Relaxed crystal structures

InOCl (Pmmn), relaxed in optB86b-vdW:
{"group": "Pmmn", "origin": 2, "cell": {"a": 3.553, "b": 4.108, "c": 8.115}, "sites": [["In", "2a", 0.25, 0.25, 0.1241], ["O", "2b", 0.25, 0.75, 0.0457], ["Cl", "2b", 0.25, 0.75, 0.6526]]}

TlOCl (Pmmn), relaxed in optB86b-vdW:
{"group": "Pmmn", "origin": 2, "cell": {"a": 3.709, "b": 4.256, "c": 8.141}, "sites": [["Tl", "2a", 0.25, 0.25, 0.1324], ["O", "2b", 0.25, 0.75, 0.0451], ["Cl", "2b", 0.25, 0.75, 0.6394]]}

InOBr (Pmmn), relaxed in optB86b-vdW:
{"group": "Pmmn", "origin": 2, "cell": {"a": 3.655, "b": 4.083, "c": 8.703}, "sites": [["In", "2a", 0.25, 0.25, 0.1155], ["O", "2b", 0.25, 0.75, 0.0376], ["Br", "2b", 0.25, 0.75, 0.6585]]}

PbO2 (P42/nmc), relaxed in optB86b-vdW:
{"group": "P4_2/nmc", "origin": 2, "cell": {"a": 3.76, "c": 5.664}, "sites": [["Pb", "2a", 0.75, 0.25, 0.75], ["O", "4d", 0.25, 0.25, 0.0601]]}

SnO2 (P42/nmc), relaxed in optB86b-vdW:
{"group": "P4_2/nmc", "origin": 2, "cell": {"a": 3.573, "c": 5.447}, "sites": [["Sn", "2a", 0.75, 0.25, 0.75], ["O", "4d", 0.25, 0.25, 0.0695]]}

AuOCl (Pmmn), relaxed in optB86b-vdW:
{"group": "Pmmn", "origin": 2, "cell": {"a": 3.13, "b": 6.127, "c": 6.093}, "sites": [["Au", "2a", 0.25, 0.25, 0.1281], ["O", "2b", 0.25, 0.75, 0.0845], ["Cl", "2b", 0.25, 0.75, 0.5848]]}

ZrNBr (Pmmn), relaxed in optB86b-vdW:
{"group": "Pmmn", "origin": 2, "cell": {"a": 3.608, "b": 4.118, "c": 8.717}, "sites": [["Zr", "2a", 0.25, 0.25, 0.1011], ["N", "2b", 0.25, 0.75, 0.0331], ["Br", "2b", 0.25, 0.75, 0.6592]]}

RhOCl (Pmmn), relaxed in optB86b-vdW:
{"group": "Pmmn", "origin": 2, "cell": {"a": 3.278, "b": 4.002, "c": 7.435}, "sites": [["Rh", "2a", 0.25, 0.25, 0.1192], ["O", "2b", 0.25, 0.75, 0.0604], ["Cl", "2b", 0.25, 0.75, 0.6627]]}
